Relaxed structures from a DFT study of the coincidence interface of NiAl(110) with Al-terminated α-Al2O3(0001)

They can include metastable forms and reference structures, such as a clean host or a free molecule. Learned potentials proposed many of the starting structures, and made any amorphous part.

A slab (Al73Ni33O60), relaxed in r2SCAN with the first 166 atoms held:
166
Lattice="0 8.0993 0 -11.4542 -4.0497 0 0 0 28.9597" pbc="T T F"
Al -7.414 0.656 6.121
Ni -8.858 -1.358 6.311
Al -10.256 -3.39 6.132
Al -4.529 0.653 6.137
Al -1.66 0.656 6.122
Al -7.411 4.711 6.121
Al -4.524 4.711 6.14
Al -1.643 4.711 6.147
Al -10.276 0.661 6.156
Ni -5.979 -1.367 6.308
Ni -8.845 2.686 6.302
Ni -5.981 2.682 6.291
Ni -3.074 2.684 6.303
Ni -0.227 2.681 6.323
Ni -3.076 6.733 6.316
Ni -0.218 6.743 6.323
Al -10.259 -1.366 8.243
Al -7.43 -1.373 8.208
Al -4.528 -1.375 8.201
Ni -6.005 0.644 8.236
Ni -3.058 0.648 8.248
Al -10.259 2.676 8.24
Al -7.412 2.678 8.199
Al -4.537 2.675 8.18
Al -1.657 2.683 8.222
Ni -5.988 4.711 8.236
Al -1.636 6.725 8.223
Ni -8.846 0.655 8.29
Ni -0.226 0.653 8.272
Ni -8.847 4.709 8.276
Ni -3.063 4.706 8.27
Ni -0.229 4.714 8.351
Ni -6.032 -1.386 10.175
Al -4.536 0.626 10.168
Ni -8.844 2.625 10.215
Ni -0.215 2.622 10.211
Ni -5.954 2.659 10.165
Ni -3.145 2.665 10.163
Al -4.541 4.689 10.217
Ni -3.026 6.686 10.18
Al -10.252 -3.43 10.321
Ni -8.835 -1.387 10.266
Al -7.395 0.679 10.321
Al -1.663 0.684 10.336
Al -7.397 4.638 10.272
Ni -0.232 6.709 10.267
Al -10.278 0.621 10.391
Al -1.625 4.605 10.424
Al -4.538 -1.391 12.04
Ni -5.864 0.576 12.24
Ni -3.211 0.587 12.216
Ni -7.352 2.68 12.25
Al -4.562 2.653 12.231
Ni -1.737 2.687 12.213
Ni -8.729 4.689 12.209
Al -10.39 -1.421 12.302
Al -7.381 -1.409 12.317
Ni -5.954 4.7 12.293
Ni -3.181 4.692 12.304
Al -1.719 6.658 12.296
Ni -8.761 0.53 12.35
Ni -0.251 0.46 12.363
Al -10.076 2.638 12.352
Al -2.107 1.363 14.136
Al -6.984 1.362 14.159
Al -4.562 5.279 14.203
Al -4.563 0.062 14.498
Al -7.025 4.112 14.498
Al -2.121 4.118 14.521
Al -9.256 -0.063 14.676
Al -11.27 4.037 14.688
O -3.684 1.387 15.331
O -6.162 2.622 15.304
O -3.882 6.669 15.288
O -8.386 -1.407 15.405
O -10.796 0.025 15.424
O -6.148 0.119 15.365
O -1.552 0.114 15.376
O -8.294 1.327 15.44
O -10.66 2.6 15.412
O -1.57 2.615 15.387
O -3.831 4.133 15.394
O -5.993 5.39 15.38
O -1.475 5.465 15.399
O -10.633 -2.665 15.482
O -8.45 4.084 15.458
Al -11.432 -1.344 16.335
Al -6.872 -1.336 16.283
Al -9.159 2.715 16.33
Al -4.588 2.708 16.254
Al -2.281 6.767 16.263
Al -11.452 1.346 16.533
Al -9.152 -2.698 16.559
Al -6.889 1.34 16.777
Al -2.286 1.358 16.76
Al -4.595 5.384 16.786
O -3.018 -0.101 17.543
O -7.565 -2.589 17.579
O -10.019 -1.366 17.624
O -5.445 -1.332 17.564
O -7.566 -0.1 17.616
O -9.875 1.447 17.592
O -5.271 1.452 17.557
O -0.727 1.457 17.634
O -7.727 2.684 17.625
O -3.172 2.715 17.574
O -5.307 3.93 17.569
O -9.845 3.959 17.62
O -0.71 3.956 17.58
O -3.011 5.515 17.595
O -0.873 6.763 17.567
Al -9.188 0.007 18.465
Al -4.581 0.008 18.473
Al -11.437 4.05 18.458
Al -6.902 4.07 18.47
Al -2.271 4.067 18.462
Al -11.438 -1.359 18.914
Al -6.89 -1.362 18.905
Al -9.174 2.687 18.911
Al -4.577 2.698 18.902
Al -2.264 6.74 18.893
O -10.738 -2.792 19.819
O -8.445 -1.268 19.826
O -3.862 -1.261 19.783
O -10.6 -0.002 19.815
O -6.012 0.002 19.78
O -1.438 -0.001 19.793
O -8.448 1.257 19.806
O -3.858 1.258 19.772
O -10.744 2.781 19.818
O -6.151 2.781 19.801
O -1.578 2.787 19.804
O -8.304 4.047 19.808
O -3.725 4.057 19.777
O -6.147 5.308 19.78
O -1.569 5.309 19.794
Al -9.168 -2.7 20.824
Al -6.878 1.351 20.812
Al -2.289 1.352 20.808
Al -4.583 5.403 20.802
Al -0.001 5.4 20.822
Al -4.587 -0.007 21.05
Al -9.168 -0.009 21.069
Al -6.878 4.04 21.059
Al -2.295 4.042 21.054
Al -0.004 8.092 21.063
O -9.814 -1.39 22.004
O -5.239 -1.39 21.967
O -7.651 0.117 21.995
O -3.078 0.115 21.978
O -10.011 1.265 21.996
O -5.426 1.266 21.971
O -0.853 1.267 21.987
O -7.521 2.659 21.989
O -2.953 2.66 21.972
O -9.947 4.162 22.001
O -5.362 4.167 21.98
O -0.789 4.162 21.994
O -7.715 5.312 21.988
O -3.141 5.32 21.97
O -0.656 6.71 21.991
Al -6.89 -1.354 22.21
Al -9.177 2.695 22.214
Al -4.603 2.698 22.209
Al -0.016 2.696 22.209
Al -2.309 6.748 22.204

A slab (Al74Ni34O60), relaxed in r2SCAN with the first 168 atoms held:
168
Lattice="0 8.0993 0 -11.4542 -4.0497 0 0 0 28.9597" pbc="T T F"
Al -6.554 -0.813 6.004
Ni -7.994 5.256 6.174
Al -9.403 -0.81 6.025
Al -3.697 -0.806 6.023
Al -9.411 3.231 6.007
Al -6.561 3.234 6.014
Al -3.688 3.233 6.01
Al -0.822 3.233 6.014
Al -0.815 7.292 6.024
Ni -10.83 -2.838 6.205
Ni -10.844 1.208 6.193
Ni -7.969 1.207 6.203
Ni -5.14 1.212 6.215
Ni -2.259 1.21 6.209
Ni -5.119 5.257 6.178
Ni -2.251 5.268 6.192
Al -9.4 -2.83 8.111
Ni -10.836 -0.817 8.138
Al -9.401 1.21 8.095
Al -6.555 1.217 8.136
Al -3.709 1.22 8.112
Al -0.812 1.221 8.11
Ni -5.132 3.233 8.132
Ni -2.258 3.243 8.132
Al -6.571 5.257 8.066
Al -3.685 5.273 8.091
Al -0.822 5.273 8.105
Ni -2.259 7.295 8.13
Ni -7.956 -0.813 8.176
Ni -5.161 -0.818 8.153
Ni -10.808 3.242 8.15
Ni -7.998 3.23 8.168
Ni -5.15 5.282 10.007
Ni -10.787 -2.789 10.131
Ni -7.989 -2.81 10.089
Al -3.74 -0.741 10.131
Ni -10.83 1.236 10.06
Ni -7.957 1.237 10.118
Ni -2.275 1.242 10.092
Al -3.688 3.295 10.14
Al -0.834 3.293 10.141
Ni -2.26 5.325 10.143
Al -0.78 7.335 10.121
Al -9.414 -0.736 10.165
Ni -5.158 1.272 10.164
Al -6.547 3.314 10.176
Al -6.535 -0.824 10.308
Al -9.409 3.22 10.269
Ni -2.246 -0.743 12.042
Al -0.834 1.297 12.029
Al -3.88 5.464 12.038
Al -3.665 1.37 12.147
Al -0.667 5.399 12.124
Al -9.291 -2.723 12.195
Ni -10.86 -0.729 12.183
Ni -8.108 -0.659 12.204
Ni -9.435 1.311 12.182
Al -6.661 1.344 12.224
Ni -7.886 3.403 12.213
Ni -5.094 3.387 12.165
Ni -2.292 3.444 12.244
Ni -6.526 5.398 12.185
Ni -10.851 3.476 12.313
Ni -5.097 -0.491 12.392
Al -6.835 -1.341 14.085
Al -9.225 2.699 14.059
Al -0.874 3.008 14.081
Al -2.359 6.646 14.179
Al -3.654 3.842 14.265
Al -9.322 -0.07 14.419
Al -6.793 4.006 14.382
Al -0.014 0.06 14.519
Al -4.653 0.144 14.628
O -3.156 5.441 15.236
O -7.561 -2.625 15.318
O -7.641 -0.099 15.326
O -9.901 1.467 15.339
O -0.809 1.499 15.255
O -7.766 2.721 15.33
O -5.237 4.029 15.321
O -10.004 -1.375 15.42
O -5.485 -1.3 15.439
O -3.027 -0.122 15.389
O -3.177 2.633 15.433
O -9.897 3.963 15.39
O -0.923 6.76 15.361
O -5.392 1.455 15.469
O -0.687 4.003 15.474
Al -9.149 -2.691 16.236
Al -6.951 1.348 16.243
Al -2.317 1.371 16.286
Al -4.631 5.434 16.311
Al -0.024 5.41 16.259
Al -4.622 2.679 16.622
Al -11.416 -1.289 16.657
Al -6.898 -1.314 16.722
Al -9.183 2.734 16.707
Al -2.304 6.79 16.77
O -10.603 -2.687 17.559
O -8.467 -1.438 17.592
O -10.752 0.145 17.599
O -6.212 0.118 17.607
O -1.585 0.131 17.562
O -3.729 1.35 17.595
O -8.325 1.37 17.561
O -10.779 2.626 17.563
O -6.201 2.631 17.575
O -1.572 2.598 17.583
O -8.468 4.176 17.561
O -3.908 4.167 17.561
O -6.028 5.422 17.589
O -1.453 5.427 17.576
O -3.898 6.665 17.586
Al -2.31 4.041 18.419
Al -9.176 0.013 18.463
Al -4.611 0.019 18.47
Al -0.004 0.026 18.459
Al -6.887 4.058 18.457
Al -9.186 -2.665 18.88
Al -6.891 1.39 18.882
Al -2.314 1.386 18.894
Al -4.602 5.414 18.906
Al -0.021 5.427 18.891
O -9.9 -1.236 19.783
O -5.317 -1.241 19.787
O -7.75 0.031 19.786
O -3.163 0.018 19.785
O -9.897 1.296 19.798
O -5.318 1.287 19.8
O -0.733 1.285 19.793
O -7.615 2.814 19.782
O -3.032 2.815 19.777
O -10.036 4.073 19.776
O -5.46 4.067 19.79
O -0.877 4.07 19.775
O -7.608 5.337 19.793
O -3.024 5.338 19.789
O -0.738 6.866 19.776
Al -6.89 -1.328 20.802
Al -9.18 2.722 20.805
Al -4.597 2.719 20.804
Al -0.016 2.723 20.796
Al -2.306 6.769 20.802
Al -0.015 0.031 21.046
Al -6.888 4.08 21.05
Al -2.304 4.08 21.032
Al -9.177 0.033 21.05
Al -4.593 0.027 21.055
O -10.819 -2.636 21.97
O -8.334 -1.242 21.971
O -3.751 -1.247 21.975
O -10.69 -0.093 21.977
O -6.107 -0.094 21.981
O -1.525 -0.093 21.978
O -8.529 1.414 21.98
O -3.943 1.412 21.976
O -10.627 2.807 21.969
O -6.044 2.805 21.973
O -1.462 2.807 21.962
O -8.4 3.959 21.978
O -3.814 3.957 21.973
O -6.236 5.462 21.975
O -1.654 5.46 21.966
Al -9.166 -2.672 22.194
Al -6.874 1.374 22.197
Al -2.289 1.376 22.198
Al -4.583 5.422 22.201
Al -0.002 5.425 22.196

A slab (Al74Ni34O60), relaxed in r2SCAN with the first 168 atoms held:
168
Lattice="0 8.0993 0 -11.4542 -4.0497 0 0 0 28.9597" pbc="T T F"
Al -8.303 0.932 6.298
Ni -9.743 -1.093 6.459
Al -11.165 -3.12 6.284
Al -11.159 0.938 6.269
Al -5.437 0.932 6.296
Al -2.586 0.939 6.271
Al -8.294 4.981 6.281
Al -5.445 4.98 6.281
Al -2.576 4.977 6.289
Ni -6.87 -1.089 6.465
Ni -3.999 -1.095 6.457
Ni -9.711 2.963 6.469
Ni -6.869 2.952 6.505
Ni -4.031 2.962 6.478
Ni -1.132 2.962 6.458
Ni -1.157 7.012 6.454
Al -11.165 2.957 8.346
Ni -9.72 -3.116 8.398
Al -11.167 -1.1 8.376
Al -8.317 -1.098 8.365
Al -5.423 -1.097 8.364
Ni -9.754 0.931 8.428
Ni -6.869 0.925 8.427
Ni -3.99 0.929 8.431
Ni -1.173 0.936 8.399
Al -8.296 2.944 8.412
Al -5.446 2.944 8.419
Al -2.577 2.957 8.354
Ni -6.868 4.983 8.414
Ni -4.022 4.983 8.405
Ni -1.115 4.985 8.409
Al -2.575 6.997 8.374
Ni -6.865 -1.13 10.314
Ni -1.141 2.922 10.341
Ni -1.147 6.977 10.336
Al -11.194 -3.188 10.37
Ni -9.769 -1.156 10.403
Ni -3.978 -1.157 10.403
Al -8.335 0.875 10.428
Al -5.407 0.878 10.434
Ni -9.76 2.939 10.36
Ni -3.989 2.939 10.374
Al -8.275 4.911 10.436
Al -2.546 4.91 10.379
Al -11.157 0.933 10.521
Al -2.584 0.932 10.509
Ni -6.874 2.879 10.493
Al -5.469 4.909 10.451
Ni -9.822 -3.247 12.345
Al -8.264 -1.226 12.326
Al -5.474 -1.222 12.343
Ni -6.871 0.832 12.332
Al -11.293 -1.245 12.428
Ni -1.066 0.742 12.433
Ni -3.91 4.874 12.355
Al -2.44 6.859 12.425
Ni -11.189 2.8 12.458
Al -8.481 2.788 12.461
Al -5.277 2.803 12.481
Ni -2.585 2.802 12.46
Ni -1.208 4.761 12.45
Ni -9.706 0.666 12.569
Ni -4.018 0.671 12.558
Ni -6.905 4.683 12.697
Al -11.35 1.355 14.308
Al -2.376 1.36 14.3
Al -9.045 -2.73 14.401
Al -4.681 5.396 14.428
Al -11.449 -4.04 14.622
Al -2.292 4.055 14.623
Al -8.99 0.13 14.797
Al -4.737 0.132 14.787
Al -6.865 3.882 14.899
O -10.574 -2.689 15.572
O -8.438 -1.441 15.595
O -10.714 0.116 15.609
O -1.595 0.107 15.566
O -10.759 2.631 15.612
O -1.581 2.611 15.569
O -3.861 4.169 15.614
O -1.424 5.409 15.57
O -3.913 6.682 15.564
O -6.195 0.026 15.706
O -8.333 1.432 15.721
O -3.711 1.372 15.66
O -6.076 2.598 15.712
O -8.466 4.152 15.684
O -6.02 5.356 15.711
Al -2.307 6.764 16.448
Al -11.45 -1.328 16.458
Al -6.874 -1.344 16.557
Al -9.19 2.706 16.562
Al -4.555 2.726 16.555
Al -6.868 1.347 16.824
Al -0.022 5.401 16.949
Al -9.185 -2.706 17.008
Al -2.291 1.344 16.951
Al -4.597 5.397 17.018
O -10.042 -1.332 17.808
O -7.589 -0.105 17.84
O -3.012 -0.108 17.798
O -0.697 1.453 17.795
O -3.15 2.706 17.826
O -0.719 3.943 17.792
O -9.892 3.953 17.835
O -2.988 5.506 17.805
O -0.89 6.765 17.796
O -7.591 -2.599 17.851
O -5.455 -1.362 17.876
O -9.909 1.467 17.863
O -5.29 1.458 17.854
O -7.753 2.709 17.857
O -5.273 3.956 17.877
Al -9.165 0.025 18.705
Al -4.599 0.021 18.706
Al -0.022 0.006 18.702
Al -6.883 4.046 18.729
Al -2.294 4.06 18.7
Al 0.001 2.694 19.122
Al -2.3 6.744 19.117
Al -6.88 -1.348 19.163
Al -9.157 2.69 19.158
Al -4.593 2.683 19.156
O -10.742 -2.787 20.022
O -3.868 -1.265 20.042
O -10.607 -0.001 20.026
O -1.444 0.005 20.012
O -3.863 1.257 20.037
O -10.751 2.788 20.04
O -1.578 2.784 20.026
O -3.728 4.052 20.032
O -1.575 5.31 20.01
O -8.462 -1.267 20.054
O -6.023 0.004 20.056
O -8.452 1.259 20.052
O -6.162 2.786 20.074
O -8.318 4.052 20.056
O -6.168 5.311 20.056
Al -2.299 1.353 21.045
Al -0.01 5.402 21.041
Al -9.175 -2.696 21.063
Al -6.882 1.353 21.072
Al -4.592 5.402 21.056
Al -9.177 -0.007 21.303
Al -4.592 -0.006 21.303
Al -6.886 4.045 21.323
Al -2.304 4.044 21.286
Al -0.012 8.093 21.288
O -9.831 -1.388 22.228
O -5.237 -1.389 22.233
O -7.667 0.114 22.242
O -3.077 0.118 22.227
O -10.025 1.269 22.219
O -5.432 1.267 22.236
O -0.855 1.268 22.207
O -7.537 2.661 22.247
O -2.949 2.662 22.214
O -9.961 4.165 22.229
O -5.368 4.168 22.245
O -0.794 4.168 22.214
O -7.731 5.321 22.242
O -3.142 5.316 22.215
O -0.666 6.711 22.21
Al -0.031 2.7 22.44
Al -2.317 6.747 22.445
Al -6.892 -1.351 22.458
Al -9.193 2.698 22.454
Al -4.601 2.699 22.454

A slab (Al74Ni34O60), relaxed in r2SCAN with the first 168 atoms held:
168
Lattice="0 8.0993 0 -11.4542 -4.0497 0 0 0 28.9597" pbc="T T F"
Al -6.942 0.852 6.004
Ni -8.368 -1.177 6.192
Al -9.806 -3.202 6.027
Al -4.065 0.841 6.04
Al -1.202 0.845 6.02
Al -9.79 0.852 6.024
Al -6.94 4.897 6.011
Al -4.072 4.906 6.011
Al -1.201 4.904 6.013
Ni -11.226 -1.171 6.188
Ni -5.521 -1.172 6.202
Ni -11.219 2.873 6.224
Ni -8.375 2.88 6.201
Ni -5.501 2.874 6.189
Ni -2.645 2.875 6.184
Ni -2.618 6.927 6.217
Al -9.792 -1.181 8.101
Al -6.954 -1.182 8.114
Al -4.073 -1.18 8.102
Ni -11.22 0.848 8.139
Ni -5.544 0.842 8.142
Al -9.791 2.867 8.135
Al -6.936 2.871 8.096
Al -4.073 2.859 8.1
Al -1.218 2.867 8.081
Ni -8.373 4.903 8.149
Ni -5.509 4.904 8.126
Ni -2.636 4.904 8.129
Al -1.182 6.917 8.134
Ni -11.233 -3.202 8.179
Ni -8.353 0.847 8.166
Ni -2.604 0.837 8.173
Ni -11.24 -1.186 10.03
Ni -5.549 -1.222 10.092
Al -4.113 0.793 10.098
Ni -8.349 2.849 10.112
Ni -5.505 2.829 10.092
Ni -2.662 2.814 10.096
Al -4.067 4.84 10.125
Ni -2.594 6.899 10.102
Al -9.81 -3.261 10.188
Ni -8.376 -1.231 10.153
Al -9.78 0.803 10.161
Ni -11.209 2.817 10.178
Al -6.909 4.819 10.158
Al -1.223 4.818 10.152
Al -6.951 0.847 10.269
Al -1.142 0.859 10.297
Al -4.073 -1.302 12.001
Al -9.992 -1.289 12.08
Ni -2.762 0.693 12.071
Ni -11.289 0.759 12.083
Al -4.112 2.738 12.136
Ni -8.293 4.795 12.13
Al -6.935 -1.313 12.183
Al -9.637 2.702 12.224
Ni -1.22 2.717 12.182
Ni -6.915 2.774 12.201
Ni -5.465 4.765 12.217
Ni -2.615 4.757 12.198
Al -1.208 6.828 12.182
Ni -8.435 0.591 12.291
Ni -5.453 0.638 12.255
Ni -11.082 -3.493 12.45
Al -6.888 1.349 14.061
Al -2.127 1.501 14.104
Al -3.968 5.146 14.082
Al -9.222 -2.785 14.171
Al -1.037 4.171 14.231
Al -6.749 4.084 14.412
Al -4.551 0.017 14.462
Al -9.244 0.082 14.502
Al -11.414 3.863 14.648
O -3.816 6.636 15.23
O -8.49 -1.44 15.315
O -10.833 -0.016 15.309
O -3.653 1.372 15.31
O -6.147 2.576 15.34
O -1.468 2.627 15.347
O -6.144 0.088 15.359
O -1.57 0.109 15.374
O -8.273 1.33 15.401
O -8.397 4.131 15.361
O -6.034 5.408 15.395
O -1.412 5.449 15.402
O -10.56 -2.782 15.476
O -10.631 2.565 15.465
O -3.902 4.114 15.466
Al -6.876 -1.359 16.22
Al -4.552 2.689 16.239
Al -2.287 6.718 16.246
Al -11.414 -1.397 16.336
Al -9.102 2.696 16.294
Al -11.44 1.351 16.605
Al -6.849 1.317 16.714
Al -2.274 1.326 16.72
Al -4.626 5.331 16.675
Al -9.145 -2.743 16.767
O -5.44 -1.367 17.549
O -2.999 -0.126 17.536
O -7.564 -2.619 17.592
O -10.009 -1.376 17.601
O -7.572 -0.135 17.557
O -9.851 1.41 17.583
O -5.256 1.419 17.554
O -0.69 1.425 17.601
O -7.716 2.672 17.587
O -3.14 2.67 17.573
O -9.831 3.92 17.627
O -5.293 3.899 17.597
O -0.674 3.928 17.574
O -3.015 5.498 17.57
O -0.861 6.741 17.578
Al -4.571 -0.028 18.443
Al -2.278 4.051 18.415
Al -9.152 -0.01 18.467
Al -11.443 4.019 18.473
Al -6.861 4.029 18.474
Al -11.442 -1.373 18.918
Al -6.853 -1.386 18.877
Al -9.151 2.653 18.904
Al -4.562 2.665 18.882
Al -2.272 6.71 18.873
O -10.722 -2.816 19.796
O -8.43 -1.293 19.797
O -3.854 -1.29 19.777
O -10.58 -0.026 19.799
O -6.004 -0.024 19.767
O -1.424 -0.029 19.783
O -8.426 1.228 19.789
O -3.847 1.228 19.769
O -6.14 2.75 19.8
O -10.726 2.755 19.807
O -1.566 2.756 19.792
O -8.29 4.016 19.796
O -3.71 4.025 19.769
O -6.141 5.282 19.782
O -1.557 5.282 19.772
Al -9.151 -2.726 20.811
Al -11.447 1.325 20.807
Al -6.859 1.322 20.805
Al -2.281 1.325 20.797
Al -4.568 5.372 20.788
Al -4.571 -0.035 21.032
Al -2.284 4.014 21.028
Al -9.154 -0.036 21.059
Al -11.447 4.016 21.059
Al -6.863 4.012 21.056
O -9.806 -1.418 21.983
O -5.219 -1.417 21.958
O -7.638 0.085 21.981
O -3.063 0.087 21.969
O -9.997 1.24 21.979
O -5.412 1.236 21.964
O -0.838 1.241 21.975
O -7.512 2.629 21.982
O -2.934 2.634 21.962
O -9.933 4.136 21.988
O -5.349 4.139 21.976
O -0.776 4.137 21.972
O -7.705 5.288 21.978
O -3.125 5.288 21.955
O -0.644 6.681 21.98
Al -6.87 -1.382 22.194
Al -9.165 2.669 22.208
Al -4.585 2.669 22.19
Al -0.007 2.672 22.201
Al -2.299 6.718 22.19

A slab (Al98Ni58O60), relaxed in r2SCAN with the first 216 atoms held:
216
Lattice="0 8.0993 0 -11.4542 -4.0497 0 0 0 32.1669" pbc="T T F"
Al -7.779 -1.257 4.906
Ni -9.209 4.817 5.097
Al -10.641 -1.257 4.907
Al -4.914 -1.257 4.9
Al -10.639 2.792 4.907
Al -7.777 2.792 4.908
Al -4.915 2.793 4.904
Al -2.05 2.792 4.902
Al -2.048 6.843 4.903
Ni -9.209 0.767 5.095
Ni -6.345 0.769 5.093
Ni -3.483 0.768 5.092
Ni -0.616 0.768 5.094
Ni -6.347 4.819 5.094
Ni -3.481 4.818 5.092
Ni -0.62 4.818 5.093
Al -10.641 -3.284 7.008
Ni -9.21 -1.258 7.035
Ni -6.345 -1.257 7.024
Al -10.641 0.766 7.006
Al -7.778 0.767 7.005
Al -4.913 0.767 7.002
Al -2.049 0.765 7.002
Ni -9.209 2.792 7.038
Ni -6.347 2.791 7.038
Ni -3.482 2.791 7.033
Ni -0.619 2.791 7.031
Al -7.777 4.816 7.008
Al -4.914 4.814 7.003
Al -2.05 4.816 7.004
Ni -3.482 6.841 7.027
Ni -0.616 6.841 7.035
Al -10.643 -1.264 9.042
Al -7.777 -1.264 9.039
Al -4.913 -1.266 9.035
Ni -9.21 0.762 9.028
Ni -6.344 0.756 9.023
Ni -3.481 0.758 9.02
Ni -0.62 0.759 9.027
Al -10.641 2.787 9.05
Al -4.914 2.785 9.045
Al -2.053 2.785 9.043
Ni -9.208 4.812 9.032
Ni -6.344 4.808 9.026
Ni -3.482 4.808 9.022
Ni -0.62 4.809 9.026
Al -2.048 6.835 9.038
Al -7.774 2.786 9.052
Ni -6.342 -1.261 11.045
Ni -3.477 6.837 11.045
Al -10.649 -3.29 11.071
Ni -9.211 -1.269 11.065
Al -10.645 0.763 11.066
Al -7.774 0.763 11.064
Al -4.904 0.764 11.065
Al -2.057 0.765 11.066
Ni -9.208 2.787 11.071
Ni -6.334 2.782 11.085
Ni -3.487 2.789 11.065
Ni -0.623 2.788 11.058
Al -7.767 4.809 11.07
Al -4.908 4.813 11.066
Al -2.061 4.811 11.072
Ni -0.629 6.835 11.073
Al -10.645 -1.261 13.088
Al -7.778 -1.261 13.077
Al -4.896 -1.25 13.056
Ni -9.208 0.765 13.087
Ni -6.331 0.781 13.087
Ni -3.471 0.781 13.124
Ni -0.65 0.769 13.105
Al -10.65 2.79 13.094
Al -7.761 2.79 13.093
Al -4.908 2.796 13.113
Al -2.062 2.798 13.081
Ni -9.206 4.813 13.081
Ni -6.312 4.828 13.11
Ni -3.503 4.823 13.133
Ni -0.631 4.829 13.092
Al -2.065 6.842 13.092
Ni -6.317 -1.262 15.003
Al -10.68 -3.304 15.09
Ni -9.207 -1.287 15.125
Al -10.634 0.739 15.111
Al -7.774 0.736 15.108
Al -4.919 0.711 15.146
Ni -9.186 2.784 15.084
Ni -6.307 2.757 15.148
Ni -3.508 2.785 15.108
Ni -0.634 2.783 15.059
Al -7.731 4.773 15.104
Al -2.049 4.763 15.135
Ni -3.476 6.832 15.083
Ni -0.68 6.818 15.115
Al -2.058 0.803 15.222
Al -4.927 4.848 15.261
Al -7.601 -1.407 17.014
Al -10.634 2.758 17.002
Ni -9.222 4.791 17.021
Al -10.785 -1.34 17.1
Ni -6.369 0.671 17.138
Al -7.794 2.686 17.124
Ni -4.941 -1.336 17.166
Ni -9.173 0.624 17.21
Ni -3.567 0.664 17.177
Al -4.808 2.71 17.201
Ni -2.033 2.752 17.164
Ni -3.368 4.724 17.167
Ni -0.61 4.789 17.157
Al -2.17 6.779 17.173
Ni -0.617 0.597 17.27
Ni -6.361 4.563 17.355
Al -10.595 1.055 19.049
Al -2.24 1.366 19.033
Al -4.624 5.407 19.058
Al -9.103 -2.581 19.151
Al -7.804 0.228 19.231
Al -4.671 0.058 19.346
Al -2.139 4.135 19.384
Al -11.445 4.009 19.483
Al -6.809 3.926 19.595
O -8.305 -1.373 20.203
O -10.653 2.568 20.219
O -10.54 -2.694 20.33
O -6.224 0.039 20.292
O -3.696 1.343 20.299
O -1.562 2.598 20.31
O -3.82 4.166 20.294
O -3.9 6.692 20.289
O -10.773 0.062 20.444
O -1.563 0.103 20.354
O -8.284 1.435 20.4
O -6.07 2.613 20.435
O -8.435 4.19 20.358
O -5.976 5.366 20.408
O -1.458 5.439 20.389
Al -11.438 -1.344 21.229
Al -4.511 2.719 21.211
Al -2.312 6.757 21.204
Al -6.831 -1.366 21.279
Al -9.145 2.695 21.252
Al -6.84 1.388 21.589
Al -0.046 5.355 21.625
Al -9.158 -2.724 21.74
Al -2.279 1.333 21.676
Al -4.563 5.381 21.691
O -10.009 -1.361 22.545
O -7.554 -0.1 22.529
O -2.993 -0.11 22.529
O -5.26 1.436 22.542
O -0.682 1.44 22.531
O -9.89 1.469 22.55
O -3.137 2.696 22.529
O -9.878 3.935 22.529
O -0.859 6.753 22.526
O -7.564 -2.598 22.554
O -5.434 -1.355 22.557
O -7.733 2.717 22.562
O -5.249 3.948 22.575
O -0.709 3.921 22.568
O -2.994 5.504 22.56
Al -9.152 0.025 23.387
Al -4.575 0.009 23.424
Al -6.85 4.047 23.437
Al -2.286 4.053 23.431
Al -0.004 8.09 23.427
Al -4.571 2.676 23.85
Al -2.276 6.731 23.847
Al -11.441 -1.361 23.86
Al -6.859 -1.348 23.874
Al -9.148 2.68 23.861
O -10.724 -2.8 24.743
O -10.585 -0.004 24.743
O -1.426 -0.007 24.743
O -8.43 1.251 24.744
O -3.846 1.252 24.749
O -8.438 -1.272 24.756
O -3.853 -1.271 24.761
O -6.002 0 24.757
O -10.729 2.781 24.76
O -6.144 2.779 24.767
O -1.565 2.77 24.766
O -8.299 4.048 24.752
O -3.712 4.036 24.754
O -6.144 5.307 24.755
O -1.562 5.303 24.75
Al -9.156 -2.702 25.769
Al -11.446 1.344 25.763
Al -6.864 1.348 25.77
Al -2.283 1.344 25.771
Al -4.572 5.395 25.768
Al -9.158 -0.014 25.999
Al -4.574 -0.013 26.016
Al -11.447 4.036 26.013
Al -6.869 4.039 26.022
Al -2.285 4.033 26.017
O -9.808 -1.394 26.933
O -5.226 -1.396 26.941
O -7.648 0.11 26.939
O -3.062 0.107 26.945
O -9.999 1.26 26.929
O -5.418 1.261 26.939
O -0.835 1.259 26.936
O -7.519 2.655 26.942
O -2.934 2.652 26.946
O -9.936 4.159 26.945
O -5.355 4.16 26.947
O -0.772 4.159 26.943
O -7.711 5.314 26.942
O -3.128 5.308 26.938
O -0.643 6.703 26.936
Al -6.879 -1.356 27.167
Al -9.173 2.69 27.165
Al -4.588 2.692 27.164
Al -0.006 2.691 27.162
Al -2.296 6.738 27.16
